Relaxed crystal structures

CaIrP (I41md), relaxed in r2SCAN:
{"group": "I4_1md", "cell": {"a": 4.162, "c": 13.241}, "sites": [["Ca", "4a", 0, 0, 0], ["Ir", "4a", 0, 0, 0.413], ["P", "4a", 0, 0, 0.585]]}

ScBeP (P63/mmc), relaxed in r2SCAN:
{"group": "P6_3/mmc", "cell": {"a": 3.591, "c": 7.36}, "sites": [["Sc", "2a", 0, 0, 0], ["Be", "2d", "1/3", "2/3", 0.75], ["P", "2c", "1/3", "2/3", 0.25]]}

ScBeP (P4/nmm), relaxed in r2SCAN:
{"group": "P4/nmm", "origin": 2, "cell": {"a": 3.576, "c": 6.396}, "sites": [["Be", "2a", 0.75, 0.25, 0], ["Sc", "2c", 0.25, 0.25, 0.6513], ["P", "2c", 0.25, 0.25, 0.2258]]}

TiBeP (P63/mmc), relaxed in r2SCAN:
{"group": "P6_3/mmc", "cell": {"a": 3.544, "c": 6.588}, "sites": [["Ti", "2a", 0, 0, 0], ["Be", "2d", "1/3", "2/3", 0.75], ["P", "2c", "1/3", "2/3", 0.25]]}

BeSiP (R-3m), relaxed in r2SCAN:
{"group": "R-3m", "cell": {"a": 3.735, "c": 24.762}, "sites": [["Be", "6c", 0, 0, 0.1215], ["P", "6c", 0, 0, 0.2255], ["Si", "6c", 0, 0, 0.3166]]}

ScBeP (I41md), relaxed in r2SCAN:
{"group": "I4_1md", "cell": {"a": 3.63, "c": 12.529}, "sites": [["Sc", "4a", 0, 0, 0], ["Be", "4a", 0, 0, 0.4162], ["P", "4a", 0, 0, 0.5819]]}
